Relaxed point defects in K3DyAs2S8 (C2/c)

Each is one defect in a periodic cell, named by the atoms that it adds and removes. Nearby atoms may have rearranged, and its site needn't be the most stable one. Unless it was free, the lattice is the bulk crystal's, which may come from another functional.

One interstitial Dy atom (As8Dy5K12S32, charge +2, atomic moments summing to 0.7 μB), loosely relaxed in r2SCAN+rVV10:
57
Lattice="-10.3074 0 -0.1041 -5.1537 -9.2592 -0.0521 2.3248 0 15.6388" pbc="T T T"
S -5.268 -3.374 0.033
S -3.581 -0.44 0.167
S -10.37 -6.724 0.427
S -3.705 -6.463 0.352
As -3.313 -2.551 0.649
S -9.118 -3.36 1.13
K -6.525 -5.39 1.89
Dy -11.221 -4.799 2.076
K -6.236 -0.123 2.129
S -2.79 -2.78 2.705
S -9.403 -0.173 2.72
As -9.057 -2.252 3.008
S -9.045 -6.098 3.482
K -7.274 -8.999 3.79
S -12.434 -6.607 3.761
S -7.126 -2.663 3.925
S -10.445 -3.182 4.427
As -10.552 -6.976 4.807
S -5.879 -5.865 4.931
S -10.225 -9.062 5.041
K -13.39 -9.193 5.634
K -3.059 -4.175 5.678
Dy -8.151 -4.452 5.763
S -10.449 -5.839 6.649
S -6.125 -8.968 6.702
As -5.764 -6.877 6.841
S -5.643 -2.984 7.184
S -9.069 -2.618 7.612
S -3.823 -6.459 7.729
K -9.068 -8.873 7.961
S -7.239 -5.872 8.119
As -7.146 -2.065 8.472
S -12.195 -9.214 8.574
S -2.488 -3.05 8.989
Dy -4.869 -4.591 9.405
K 0.141 -0.186 9.611
K -9.832 -4.795 9.829
S -6.889 -3.007 10.428
S -5.861 -6.561 10.927
As -2.53 -2.382 11
S -2.414 -6.152 11.072
S -2.954 -0.267 11.248
K -11.296 -9.112 11.555
As -4.094 -7.009 12.132
S -3.981 -3.46 12.265
S -0.775 -2.719 12.269
S -4.024 -9.1 12.498
S -9.776 -6.342 12.857
K -6.896 -7.609 13.469
K -7.003 -3.9 13.541
Dy -1.748 -4.997 13.635
Dy -3.024 -1.428 13.87
S -4.299 -6.024 14.095
S -5.221 -0.454 14.651
As -9.923 -7.305 14.91
S -9.849 -3.652 15.033
K 2.045 -0.14 15.563

One interstitial As atom (As9Dy4K12S32, charge +5), loosely relaxed in r2SCAN+rVV10:
57
Lattice="-10.3074 0 -0.1041 -5.1537 -9.2592 -0.0521 2.3248 0 15.6388" pbc="T T T"
K -5.158 -9.158 0.045
S -10.217 -6.49 0.075
S -3.269 -5.696 0.413
As -3.393 -2.12 0.766
S -3.156 -0.045 0.897
S -9.015 -3.202 1.221
K -6.31 -0.149 1.796
K -6.124 -4.818 1.936
Dy -11.21 -4.723 1.981
S -3.186 -3.143 2.636
S -9.327 -0.104 2.932
As -9.017 -2.18 3.132
S -8.974 -6.141 3.236
S -12.346 -6.638 3.565
K -7.191 -9.243 3.793
S -7.132 -2.643 4.116
S -10.521 -3.202 4.371
As -10.456 -7.161 4.501
S -10.204 -9.254 4.632
S -5.8 -5.955 4.893
Dy -8.361 -4.604 5.511
K -13.256 -9.173 5.732
K -2.928 -4.395 5.74
S -10.346 -6.231 6.482
As -5.638 -6.976 6.746
S -6.188 -8.985 6.806
S -6.104 -3.868 7.494
S -9.371 -2.794 7.541
K -9.204 -9.225 7.567
S -3.875 -6.599 7.944
S -7.119 -5.606 8.022
S -6.943 -0.497 8.65
As -7.595 -2.483 8.68
S -2.852 -3.351 8.931
K -10.404 -5.093 9.475
K 0.21 -0.071 9.736
Dy -4.952 -4.933 9.937
S -7.432 -3.505 10.579
S -2.941 -0.175 10.639
As -2.899 -2.254 10.739
S -2.716 -6.157 11.244
K -6.09 -0.299 11.616
S -6.106 -6.638 11.677
S -0.81 -2.497 12.035
S -4.259 -3.166 12.136
As -4.171 -7.168 12.552
S -3.883 -9.244 12.681
S -9.908 -5.696 12.723
As -9.333 -3.454 12.935
K -7.084 -9.087 13.6
Dy -2.081 -4.6 13.614
K -6.377 -4.335 14.038
S -10.189 -8.793 14.358
S -4 -6.246 14.516
As -9.794 -6.789 14.811
S -9.494 -2.905 15.123
S -2.875 -2.626 15.303

One interstitial As atom (As9Dy4K12S32, charge +3), loosely relaxed in r2SCAN+rVV10:
57
Lattice="-10.3074 0 -0.1041 -5.1537 -9.2592 -0.0521 2.3248 0 15.6388" pbc="T T T"
S -5.442 -2.961 0.044
S -10.559 -6.773 0.232
As -3.394 -2.517 0.946
S -9.085 -3.408 0.985
S -3.192 -0.417 1.007
K -6.251 -5.385 1.921
Dy -11.226 -4.769 2.077
K -6.179 -0.059 2.145
S -9.299 -0.193 2.56
S -3.43 -3.633 2.756
As -8.97 -2.274 2.859
S -9.039 -6.119 3.282
S -12.396 -6.596 3.74
S -7.063 -2.701 3.796
K -7.129 -9.183 3.864
S -10.462 -3.107 4.224
As -10.471 -7.019 4.691
S -5.869 -6.022 4.933
S -10.153 -9.094 4.976
K -13.357 -9.209 5.558
Dy -8.075 -4.465 5.685
K -2.815 -4.18 5.929
S -10.339 -5.861 6.517
S -6.067 -9.105 6.776
As -5.771 -7.007 6.854
S -5.731 -3.134 7.056
S -9.081 -2.644 7.5
S -3.848 -6.569 7.79
K -9.035 -8.834 7.908
S -7.281 -5.993 8.09
As -7.163 -2.137 8.395
S -6.979 -0.032 8.538
S -3.174 -2.68 9.092
Dy -5.066 -4.735 9.346
K -9.959 -4.855 9.61
K 0.274 -0.104 9.707
S -7.014 -3.086 10.377
S -2.715 -5.583 11.047
As -2.559 -2.014 11.027
S -7.899 -9.172 11.158
S -6.016 -6.451 11.232
K -5.923 -0.038 11.44
S -0.699 -2.707 11.908
As -4.125 -6.741 12.24
S -3.64 -8.794 12.496
S -4.006 -2.844 12.639
S -9.833 -6.271 12.703
K -7.219 -4.324 13.437
Dy -1.845 -4.682 13.581
K -6.378 -8.203 13.854
As -3.188 -1.306 14.068
S -4.361 -5.732 14.184
As -9.965 -7.162 14.656
S -5.086 -0.218 14.651
S -10.019 -3.585 15.155
S -1.633 -6.748 15.437
K -8.195 -0.645 15.367

One interstitial As atom (As9Dy4K12S32, charge +2, atomic moments summing to 0.7 μB), loosely relaxed in r2SCAN+rVV10:
57
Lattice="-10.3074 0 -0.1041 -5.1537 -9.2592 -0.0521 2.3248 0 15.6388" pbc="T T T"
S -5.391 -3.107 0.03
S -10.464 -6.579 0.175
As -3.401 -2.509 0.925
S -9.057 -3.399 1.035
S -3.301 -0.395 0.983
K -6.243 -5.436 1.911
K -11.403 -9.194 2.02
Dy -11.216 -4.76 2.041
S -9.328 -0.18 2.626
S -3.393 -3.593 2.764
As -8.962 -2.263 2.89
S -8.995 -6.108 3.347
S -12.378 -6.57 3.749
K -7.171 -9.223 3.844
S -7.05 -2.665 3.832
S -10.442 -3.124 4.25
As -10.462 -6.996 4.711
S -5.815 -5.972 4.937
S -10.168 -9.081 4.965
K -13.326 -9.205 5.591
Dy -8.069 -4.465 5.692
K -2.808 -4.171 5.935
S -10.344 -5.858 6.55
S -6.047 -9.093 6.732
As -5.757 -6.992 6.84
S -5.724 -3.154 7.076
S -9.077 -2.634 7.5
S -3.848 -6.58 7.806
K -9.013 -8.896 7.901
S -7.281 -6.012 8.073
As -7.156 -2.152 8.408
S -6.957 -0.048 8.58
S -3.12 -2.75 9.074
Dy -5.052 -4.744 9.378
K -9.943 -4.85 9.629
K 0.26 -0.108 9.697
S -7.013 -3.097 10.378
S -2.732 -5.678 11.032
As -2.565 -2.041 11.027
S -7.96 -9.198 11.077
S -6.044 -6.473 11.218
K -11.095 -9.156 11.496
S -0.68 -2.682 11.88
As -4.169 -6.764 12.261
S -3.711 -8.826 12.516
S -3.984 -2.994 12.546
S -9.811 -5.986 12.614
K -7.175 -4.242 13.466
Dy -1.795 -4.702 13.56
K -6.526 -8.28 13.775
As -3.379 -1.425 14.098
S -4.377 -5.77 14.189
As -9.843 -7.155 14.51
S -5.257 -0.582 14.729
S -9.953 -3.504 15.177
K -8.259 -0.519 15.428
S -1.471 -6.658 15.466

S in place of one K atom (As8Dy4K11S33, charge +1), loosely relaxed in r2SCAN+rVV10:
56
Lattice="-10.3074 0 -0.1041 -5.1537 -9.2592 -0.0521 2.3248 0 15.6388" pbc="T T T"
K -5.419 -9.175 0.039
S -10.17 -6.34 0.085
S -3.309 -5.855 0.503
As -3.386 -2.163 0.79
S -8.697 -3.379 1.003
S -3.364 -0.037 0.951
S -11.768 -9.235 1.531
Dy -11.298 -4.466 1.849
K -6.057 -4.84 1.988
S -8.471 -0.022 2.458
S -3.401 -3.192 2.711
As -8.735 -2.255 2.819
S -9.1 -5.704 3.441
S -12.477 -6.237 3.638
S -10.749 -2.333 3.574
K -7.385 -8.847 3.771
S -7.166 -2.699 4.223
As -10.624 -6.776 4.602
S -10.363 -8.879 4.697
S -5.905 -6.131 5.008
K -13.33 -9.203 5.708
Dy -8.059 -4.674 5.932
K -2.94 -4.087 5.884
S -10.504 -5.798 6.553
S -6.092 -9.238 6.688
As -5.807 -7.144 6.93
S -5.783 -3.323 7.283
K -9.198 -9.106 7.646
S -9.202 -2.823 7.607
S -3.913 -6.683 7.881
S -7.326 -6.248 8.223
As -7.29 -2.363 8.537
S -7.054 -0.261 8.732
S -2.669 -3.474 9.008
K -10.073 -5.068 9.745
Dy -4.959 -4.897 9.701
K 0.141 -0.244 9.743
S -7.181 -3.374 10.463
S -2.977 -0.331 10.65
As -2.652 -2.42 10.896
S -2.646 -6.172 11.127
S -6 -6.749 11.473
K -5.959 -0.408 11.701
S -0.754 -2.788 11.908
S -4.148 -3.345 12.189
As -4.087 -7.148 12.439
S -3.797 -9.245 12.655
S -10.133 -6.535 12.852
K -6.936 -9.247 13.508
K -6.929 -4.345 13.509
Dy -1.889 -4.669 13.586
S -4.052 -6.164 14.383
As -9.757 -6.873 14.943
S -9.877 -9.143 15.155
S -9.602 -2.903 15.249
S -2.815 -2.759 15.276

S in place of one K atom (As8Dy4K11S33, charge +3), loosely relaxed in r2SCAN+rVV10:
56
Lattice="-10.3074 0 -0.1041 -5.1537 -9.2592 -0.0521 2.3248 0 15.6388" pbc="T T T"
S -10.309 -6.709 0.022
S -7.607 -9.128 0.472
S -3.346 -5.921 0.501
As -3.014 -2.129 0.628
S -8.733 -3.629 0.989
Dy -11.374 -4.771 1.574
K -6.287 -0.023 1.844
K -5.827 -4.842 2.013
S -9.396 -0.487 2.645
S -2.794 -2.79 2.672
As -8.723 -2.452 2.769
S -9.233 -5.559 3.528
S -12.478 -6.537 3.566
K -7.04 -8.996 3.748
S -10.194 -3.816 4.065
S -7.007 -2.703 4.053
S -10.063 -8.897 4.594
As -10.712 -6.905 4.748
S -6.004 -6.151 5.044
K -8.194 -0.023 5.685
K -3.126 -4.347 5.864
Dy -7.995 -4.574 6.068
S -10.561 -5.94 6.641
S -6.101 -9.252 6.766
As -5.862 -7.153 6.992
S -5.814 -3.251 7.298
S -9.229 -2.771 7.641
K -4.067 -0.138 7.661
S -3.967 -6.662 7.925
S -7.349 -6.201 8.293
As -7.314 -2.281 8.573
S -7.107 -0.176 8.689
S -2.717 -3.453 9.025
K -10.119 -4.982 9.805
Dy -4.983 -4.852 9.757
K 0.147 -0.142 9.815
S -7.175 -3.275 10.493
S -3.019 -0.203 10.538
As -2.692 -2.279 10.853
S -2.696 -6.144 11.293
S -6.036 -6.739 11.581
K -6.015 -0.183 11.652
S -0.78 -2.574 11.877
S -4.107 -3.19 12.244
As -4.187 -6.801 12.685
S -9.939 -5.957 12.841
S -3.848 -9.053 13.222
K -7.299 -9.113 13.46
K -7.004 -4.31 13.5
Dy -1.828 -4.379 13.651
S -4.187 -5.708 14.512
S -10.399 -9.073 14.584
As -9.957 -7.021 14.723
S -9.671 -3.194 14.865
S -3.446 -9.101 15.211
S -2.688 -2.394 15.521

S in place of one K atom (As8Dy4K11S33, charge -1), loosely relaxed in r2SCAN+rVV10:
56
Lattice="-10.3074 0 -0.1041 -5.1537 -9.2592 -0.0521 2.3248 0 15.6388" pbc="T T T"
S -10.232 -6.55 0.018
K -5.169 -8.786 0.072
S -3.336 -5.992 0.458
As -3.244 -2.184 0.714
S -3.056 -0.065 0.857
S -9.28 -2.978 1.033
Dy -11.28 -4.744 1.809
K -6.165 -0.047 1.81
S -2.921 -3.007 2.697
S -14.597 -9.246 2.93
As -9.192 -2.083 2.967
S -6.594 -4.248 3.077
S -8.951 -6.257 3.276
S -12.392 -6.6 3.548
S -7.056 -2.459 3.808
K -7.306 -9.124 3.858
S -10.362 -3.339 4.297
As -10.512 -7.07 4.538
S -10.376 -9.192 4.789
S -5.806 -6.301 5.126
Dy -7.956 -4.644 5.457
K -13.412 -9.049 5.811
K -3.067 -4.448 5.754
S -10.301 -6.003 6.421
S -1.002 -0.052 6.975
As -5.869 -7.2 7.082
S -5.67 -3.267 7.251
S -9.067 -2.794 7.337
K -4.054 -0.005 7.731
S -3.955 -6.737 8.059
S -7.321 -6.112 8.271
As -7.259 -2.37 8.436
S -7.052 -0.263 8.711
S -2.709 -3.349 8.972
K -10.142 -4.904 9.582
Dy -4.99 -4.816 9.713
K 0.204 -0.186 9.875
S -7.268 -3.34 10.391
S -2.982 -0.187 10.629
As -2.702 -2.286 10.863
S -2.654 -6.05 11.199
S -6.03 -6.627 11.523
K -6.004 -0.015 11.649
S -0.804 -2.641 11.865
S -4.192 -3.183 12.167
As -4.12 -6.971 12.52
S -3.836 -9.074 12.767
S -9.901 -5.949 12.768
K -7.023 -9.166 13.533
K -6.943 -4.301 13.598
Dy -1.837 -4.455 13.69
S -4.082 -5.931 14.418
S -10.116 -9.031 14.52
As -9.83 -6.923 14.708
S -9.821 -3.193 14.91
S -2.853 -2.666 15.495

S in place of one Dy atom (As8Dy3K12S33, charge +1), loosely relaxed in r2SCAN+rVV10:
56
Lattice="-10.3074 0 -0.1041 -5.1537 -9.2592 -0.0521 2.3248 0 15.6388" pbc="T T T"
K -10.345 -0.314 -0.031
S -10.534 -6.662 0.481
S -3.387 -5.951 0.555
As -3.273 -2.323 0.652
S -3.076 -0.236 0.997
S -8.939 -3.022 1.121
S -12.013 -5.226 1.68
K -6.226 -0.438 1.818
K -6.278 -4.776 1.922
S -3.294 -3.467 2.559
S -9.235 -0.01 2.887
S -9 -5.907 3.042
As -9.017 -2.15 3.072
S -12.435 -6.426 3.315
K -7.11 -9.077 3.846
S -7.082 -2.565 4.077
As -10.323 -6.84 4.386
S -10.395 -2.977 4.531
S -10.328 -8.939 4.602
S -6.182 -5.998 5.069
K -13.402 -9.255 5.837
K -3.037 -4.204 5.766
Dy -8.205 -4.263 5.854
S -10.447 -5.916 6.331
S -6.202 -9.089 6.809
As -5.975 -6.983 6.997
S -5.863 -3.182 7.367
K -9.278 -9.197 7.615
S -4.013 -6.542 7.85
S -9.255 -2.635 7.781
S -7.374 -6.065 8.393
As -7.319 -2.253 8.698
S -7.075 -0.14 8.827
S -2.756 -3.419 8.929
K -10.155 -5.046 9.625
K -5 -9.229 9.72
Dy -4.997 -4.832 9.772
S -7.152 -3.268 10.621
S -2.954 -0.214 10.578
As -2.625 -2.304 10.775
S -2.563 -6.145 11.112
S -0.672 -2.632 11.677
K -5.905 -0.266 11.656
S -5.866 -6.577 11.819
S -4.043 -3.245 12.168
As -3.878 -7.134 12.524
S -3.74 -9.241 12.663
S -9.772 -6.035 12.856
Dy -1.721 -4.362 13.486
K -1.751 -0.016 13.548
K -6.893 -4.364 13.896
S -10.15 -9.148 14.547
S -3.478 -6.24 14.516
As -9.86 -7.083 14.718
S -9.833 -3.183 14.812
S -2.862 -2.692 15.32

S in place of one Dy atom (As8Dy3K12S33, charge +3), loosely relaxed in r2SCAN+rVV10:
56
Lattice="-10.3074 0 -0.1041 -5.1537 -9.2592 -0.0521 2.3248 0 15.6388" pbc="T T T"
S -10.581 -6.537 0.239
S -3.546 -5.98 0.385
As -3.337 -2.249 0.668
S -3.091 -0.182 0.962
S -12.195 -4.98 1.367
K -6.228 -0.223 1.845
K -6.079 -4.842 1.932
S -9.338 -4.086 1.869
S -3.232 -3.464 2.551
S -9.299 -0.371 2.575
S -8.847 -5.593 3.113
S -12.476 -6.328 3.297
As -9.065 -2.296 3.408
K -7.016 -9.148 3.844
S -7.053 -2.594 4.139
As -10.547 -6.604 4.413
S -10.122 -8.663 4.465
S -10.388 -2.947 4.912
S -6.169 -6.041 5.033
K -13.306 -9.125 5.807
K -3.127 -4.214 5.845
Dy -8.072 -4.316 6.086
S -10.526 -5.844 6.402
S -6.121 -9.126 6.768
As -5.934 -7.022 6.972
S -5.778 -3.162 7.411
K -9.202 -9.143 7.587
S -9.161 -2.588 7.842
S -4.003 -6.556 7.854
S -7.382 -6.085 8.318
As -7.229 -2.183 8.735
S -6.988 -0.075 8.797
S -2.643 -3.451 8.986
K -10.075 -4.997 9.694
K 0.177 -0.026 9.716
Dy -4.95 -4.805 9.773
S -7.081 -3.222 10.637
S -2.905 -0.231 10.555
As -2.581 -2.308 10.816
S -2.603 -6.104 11.082
K -5.848 -0.208 11.625
S -5.893 -6.615 11.71
S -0.658 -2.649 11.803
S -4.045 -3.22 12.193
As -3.92 -7.163 12.441
S 1.42 -0.007 12.576
S -9.887 -6.101 12.753
K -6.942 -9.189 13.442
Dy -1.823 -4.462 13.429
K -6.931 -4.384 13.653
S -3.609 -6.299 14.483
S -10.171 -9.189 14.556
As -9.92 -7.115 14.618
S -9.746 -3.304 15.071
S -2.864 -2.669 15.294
K 2.178 -0.16 15.495

S in place of one Dy atom (As8Dy3K12S33, charge -1), loosely relaxed in r2SCAN+rVV10:
56
Lattice="-10.3074 0 -0.1041 -5.1537 -9.2592 -0.0521 2.3248 0 15.6388" pbc="T T T"
K -10.225 -0.439 -0.06
S -10.599 -6.535 0.45
As -3.356 -2.313 0.771
S -3.031 -0.181 0.851
S -8.812 -3.173 1.085
S -11.444 -5.315 1.828
K -6.158 -4.896 1.902
K -6.165 -0.413 1.909
S -3.526 -3.102 2.752
S -9.315 -0.186 2.905
As -8.974 -2.317 3.036
S -12.127 -6.537 3.285
S -8.429 -6.385 3.829
K -2.114 -0.362 3.848
S -7.057 -2.652 4.07
S -10.298 -3.264 4.483
As -10.291 -6.999 4.65
S -10.407 -9.111 4.827
S -5.607 -5.685 5.081
K -2.832 -4.233 5.716
Dy -8.084 -4.426 5.839
K -8.234 -0.07 5.854
S -10.529 -5.955 6.535
S -6.116 -8.963 6.658
As -5.764 -6.873 6.885
S -5.744 -3.073 7.427
K -9.189 -9.001 7.65
S -9.179 -2.631 7.676
S -3.912 -6.553 7.976
S -7.318 -5.999 8.159
As -7.296 -2.207 8.677
S -7.068 -0.093 8.829
S -2.623 -3.385 8.906
K -4.989 -9.252 9.715
K -10.098 -4.942 9.7
Dy -4.97 -4.698 9.73
S -2.934 -0.155 10.537
S -7.252 -3.267 10.571
As -2.632 -2.255 10.757
S -2.666 -6.034 11.245
S -6.069 -6.584 11.426
K -11.116 -9.184 11.651
S -0.751 -2.613 11.788
S -4.149 -3.11 12.062
As -4.216 -6.887 12.529
S -3.86 -8.971 12.789
S -9.767 -6.027 12.789
K -1.782 -0.037 13.533
Dy -1.892 -4.445 13.582
K -7.181 -4.287 13.728
S -4.406 -5.679 14.324
S -9.908 -9.188 14.515
As -10.051 -7.071 14.664
S 0.317 -3.314 15.015
S -2.935 -2.678 15.367
S -1.63 -6.443 15.538

S in place of one Dy atom (As8Dy3K12S33, charge -3), loosely relaxed in r2SCAN+rVV10:
56
Lattice="-10.3074 0 -0.1041 -5.1537 -9.2592 -0.0521 2.3248 0 15.6388" pbc="T T T"
S -10.587 -6.717 0.142
As -3.303 -2.153 0.682
S -2.855 -0.046 0.703
S -8.691 -3.405 1.072
K -6.076 -0.353 1.791
K -5.839 -4.955 1.914
S -3.63 -2.727 2.7
S -9.305 -0.366 2.777
S -2.595 -5.441 2.986
As -8.916 -2.483 2.975
S -12.221 -7.188 3.541
K -2.01 -0.261 3.788
S -8.336 -6.472 3.919
S -7.014 -2.712 4.058
S -10.244 -3.398 4.434
As -10.255 -7.143 4.687
S -5.011 -0.015 4.983
S -5.519 -5.705 5.144
K -8.141 -0.1 5.702
Dy -8.053 -4.501 5.827
K -2.758 -4.249 5.795
S -10.432 -6.001 6.582
S -6.026 -8.959 6.7
As -5.705 -6.861 6.942
S -5.727 -3.093 7.421
S -9.157 -2.625 7.62
K -9.104 -8.855 7.708
S -3.884 -6.519 8.079
S -7.285 -6.004 8.213
As -7.285 -2.185 8.627
S -7.068 -0.064 8.717
S -2.618 -3.272 8.926
K -4.982 -9.211 9.742
K -10.089 -4.839 9.702
Dy -4.959 -4.626 9.754
S -7.248 -3.166 10.56
S -2.954 -0.067 10.585
As -2.634 -2.167 10.799
S -2.701 -5.97 11.217
S -6.09 -6.488 11.429
K -11.224 -8.872 11.542
S -0.747 -2.513 11.807
S -4.146 -3.064 12.058
As -4.244 -6.791 12.545
S -9.831 -6.03 12.663
S -3.933 -8.884 12.776
K -7.064 -9.025 13.542
Dy -1.831 -4.44 13.587
K -7.302 -4.47 13.818
S -4.412 -5.544 14.306
S -4.93 -0.001 14.362
As -9.97 -7.125 14.611
S 0.349 -3.322 15.046
S -1.68 -6.547 15.303
S -2.865 -2.565 15.266
K -7.837 -0.632 15.462

S in place of one Dy atom (As8Dy3K12S33, charge +2, atomic moments summing to 0.7 μB), loosely relaxed in r2SCAN+rVV10:
56
Lattice="-10.3074 0 -0.1041 -5.1537 -9.2592 -0.0521 2.3248 0 15.6388" pbc="T T T"
S -10.348 -6.713 0.003
S -3.474 -5.99 0.38
As -3.308 -2.201 0.559
S -3.149 -0.169 1.058
S -12.277 -4.971 1.315
S -9.371 -4.325 1.941
K -6.291 -0.102 1.894
K -6.081 -4.894 1.952
S -3.052 -3.559 2.443
S -9.39 -0.622 2.448
S -8.872 -5.785 3.237
As -9.11 -2.492 3.375
S -12.517 -6.614 3.744
K -6.942 -9.033 3.854
S -7.08 -2.673 4.102
S -10.01 -8.889 4.569
As -10.574 -6.85 4.6
S -10.393 -3.047 4.959
S -6.02 -5.983 5.062
K -13.283 -9.212 5.745
K -3.023 -4.265 5.877
Dy -8.041 -4.368 6.09
S -10.279 -6.042 6.563
S -6.071 -9.086 6.773
As -5.839 -6.986 6.994
S -5.753 -3.114 7.38
K -9.15 -9.196 7.618
S -9.124 -2.568 7.792
S -3.925 -6.547 7.907
S -7.283 -6.037 8.342
As -7.21 -2.143 8.708
S -6.978 -0.035 8.762
S -2.661 -3.316 8.95
K -10.072 -4.92 9.699
Dy -4.946 -4.732 9.739
K 0.178 -0.029 9.726
S -7.097 -3.17 10.614
S -2.936 -0.131 10.595
As -2.628 -2.217 10.808
S -2.649 -6.006 11.077
S -5.978 -6.572 11.548
K -5.912 -0.123 11.634
S -0.717 -2.586 11.787
S -4.081 -3.136 12.177
As -4.04 -7.029 12.403
S -3.799 -9.13 12.538
S -9.994 -6.115 12.719
Dy -1.86 -4.412 13.438
K -6.964 -9.138 13.492
K -6.943 -4.414 13.651
S -3.866 -6.088 14.39
S -10.268 -9.179 14.568
As -9.801 -7.133 14.587
S 0.469 -3.038 14.843
K -3.065 -9.162 15.434
S -2.912 -2.678 15.379

S in place of one Dy atom (As8Dy3K12S33, charge -2, atomic moments summing to 0.7 μB), loosely relaxed in r2SCAN+rVV10:
56
Lattice="-10.3074 0 -0.1041 -5.1537 -9.2592 -0.0521 2.3248 0 15.6388" pbc="T T T"
K -10.233 -0.496 -0.03
S -10.74 -6.484 0.462
As -3.382 -2.263 0.769
S -3.054 -0.134 0.846
S -8.805 -3.266 1.079
S -11.799 -5.324 1.768
K -6.217 -0.338 1.945
K -6.103 -4.966 1.968
S -3.525 -3.047 2.748
S -9.374 -0.297 2.917
As -8.966 -2.416 3.035
S -12.615 -6.573 3.108
K -2.133 -0.356 3.88
S -8.177 -6.483 3.988
S -7.045 -2.674 4.07
S -10.24 -3.439 4.466
As -10.284 -6.925 4.563
S -10.321 -9.086 4.799
S -5.468 -5.645 5.18
K -2.677 -4.349 5.72
K -8.123 -0.028 5.794
Dy -8.033 -4.495 5.868
S -10.395 -5.971 6.616
S -6.019 -8.948 6.677
As -5.668 -6.865 6.944
S -5.721 -3.085 7.448
K -9.155 -8.839 7.59
S -9.154 -2.606 7.652
S -3.839 -6.561 8.075
S -7.232 -6.02 8.233
As -7.283 -2.202 8.665
S -7.038 -0.089 8.823
S -2.623 -3.398 8.908
K -10.101 -4.91 9.649
K -4.961 -9.244 9.731
Dy -4.978 -4.694 9.74
S -2.933 -0.137 10.495
S -7.267 -3.247 10.577
As -2.636 -2.235 10.728
S -2.68 -6.019 11.281
S -6.076 -6.581 11.457
K -11.121 -9.15 11.632
S -0.759 -2.587 11.767
S -4.152 -3.071 12.049
As -4.231 -6.863 12.569
S -9.781 -6.022 12.726
S -3.868 -8.948 12.832
K -1.802 -0.048 13.529
Dy -1.908 -4.404 13.574
K -7.246 -4.319 13.759
S -4.439 -5.622 14.339
S -9.933 -9.21 14.476
As -10.072 -7.087 14.601
S 0.282 -3.237 14.971
S -1.697 -6.476 15.394
S -2.962 -2.667 15.389

S in place of one As atom (As7Dy4K12S33, charge +1), relaxed in r2SCAN+rVV10:
56
Lattice="-10.3074 0 -0.1041 -5.1537 -9.2592 -0.0521 2.3248 0 15.6388" pbc="T T T"
S -10.205 -6.606 0.076
S -3.305 -6.041 0.458
S -3.3 -2.286 0.718
S -3.115 -0.333 0.895
S -9.066 -3.273 1.064
K -6.201 -4.95 1.912
Dy -11.245 -4.806 1.856
K -6.244 -0.086 1.901
S -3.183 -3.136 2.539
S -9.336 -0.17 2.811
As -9.05 -2.27 2.999
S -8.972 -6.08 3.279
S -12.36 -6.585 3.617
K -7.168 -9.13 3.843
S -7.147 -2.651 3.982
S -10.528 -3.236 4.274
As -10.449 -7.008 4.591
S -10.2 -9.111 4.768
S -5.911 -6.026 5.029
K -13.325 -9.151 5.702
Dy -8.127 -4.511 5.791
K -2.958 -4.354 5.91
S -10.364 -6.006 6.509
S -6.096 -9.116 6.775
As -5.847 -7.014 6.974
S -5.803 -3.218 7.224
S -9.194 -2.701 7.551
K -4.002 -0.013 7.762
S -3.947 -6.598 7.954
S -7.334 -6.059 8.247
As -7.283 -2.258 8.503
S -7.063 -0.151 8.673
S -2.791 -3.29 9.028
K -10.139 -4.93 9.665
Dy -5.018 -4.78 9.707
K 0.156 -0.154 9.771
S -7.178 -3.209 10.461
S -2.984 -0.173 10.691
As -2.709 -2.265 10.939
S -2.636 -6.074 11.213
S -6.025 -6.627 11.496
K -6.017 -0.049 11.608
S -0.792 -2.665 11.891
S -4.133 -3.201 12.305
As -4.127 -7.019 12.48
S -3.861 -9.119 12.686
S -9.81 -5.873 12.829
K -6.976 -9.123 13.514
Dy -1.841 -4.549 13.604
K -6.905 -4.345 13.57
S -4.07 -6.019 14.422
S -10.051 -9.059 14.471
As -9.783 -6.964 14.711
S 0.405 -3.129 15.161
S -2.765 -2.648 15.478
K -2.775 -9.158 15.577

K in place of one S atom (As8Dy4K13S31, charge +1), relaxed in r2SCAN+rVV10:
56
Lattice="-10.3074 0 -0.1041 -5.1537 -9.2592 -0.0521 2.3248 0 15.6388" pbc="T T T"
K -15.359 -9.248 0.008
S -10.217 -6.52 0.049
S -3.34 -6.068 0.473
As -3.255 -2.215 0.612
S -3.122 -0.092 0.622
S -9.207 -3.052 1.214
Dy -11.337 -4.73 1.786
K -6.162 -4.817 1.954
K -6.086 -0.246 2.017
S -3.034 -2.976 2.648
S -9.398 -0.072 3.124
As -9.122 -2.18 3.203
S -9.009 -5.89 3.262
K -7.282 -8.756 3.437
S -12.293 -6.737 3.484
S -7.163 -2.58 4.102
S -10.521 -3.212 4.52
As -10.423 -6.894 4.569
S -9.956 -8.964 4.943
S -6.101 -6.133 5.013
K -3.338 -4.688 5.596
K -13.062 -9.107 5.823
Dy -8.15 -4.481 5.826
S -10.586 -5.788 6.447
As -6.042 -7.278 6.936
K -1.735 -1.44 6.942
S -5.69 -3.173 7.351
S -9.114 -2.56 7.602
K -9.511 -8.303 7.908
S -4.08 -6.796 7.865
S -7.365 -6.002 8.225
As -7.195 -2.259 8.625
S -2.489 -3.804 8.877
S -6.989 -0.162 8.891
Dy -4.967 -4.923 9.668
K -9.928 -4.929 9.783
K 0.387 -0.037 9.967
S -2.73 -0.448 10.072
S -7.176 -3.331 10.499
As -2.511 -2.504 10.634
S -2.682 -6.141 11.16
S -6.026 -6.683 11.518
S -0.695 -2.704 11.809
K -5.833 -0.182 11.776
S -4.068 -3.172 11.981
As -4.114 -7.023 12.543
S -3.8 -9.106 12.849
S -9.956 -6.2 12.785
K -7.083 -9.252 13.285
Dy -1.781 -4.555 13.603
K -6.934 -4.346 13.577
S -4.081 -5.874 14.384
S -9.984 -9.164 14.695
As -9.799 -7.043 14.784
S -9.767 -3.254 14.91
S -2.854 -2.772 15.398
